Relaxed crystal structures

Cu2ScO4 (C2/c), relaxed in r2SCAN+U:
{"group": "C2/c", "cell": {"a": 7.498, "b": 9.364, "c": 5.398, "beta": 133.03}, "sites": [["Cu", "4a", 0, 0, 0], ["Cu", "4c", 0.25, 0.25, 0], ["Sc", "4e", 0, 0.3733, 0.25], ["O", "8f", 0.1623, 0.1808, 0.2196], ["O", "8f", 0.1961, 0.4267, 0.0925]]}

KCu2H3P2O8F2 (C2/m), relaxed in r2SCAN+U:
{"group": "C2/m", "cell": {"a": 9.064, "b": 6.356, "c": 7.802, "beta": 118.01}, "sites": [["K", "2a", 0, 0, 0], ["Cu", "4f", 0.25, 0.25, 0.5], ["H", "2c", 0, 0, 0.5], ["H", "4i", 0.1959, 0, 0.7084], ["P", "4i", 0.4347, 0, 0.2394], ["O", "4i", 0.1509, 0, 0.5688], ["O", "4i", 0.3129, 0, 0.3196], ["O", "8j", 0.0349, 0.299, 0.2715], ["F", "4i", 0.317, 0, 0.0083]]}
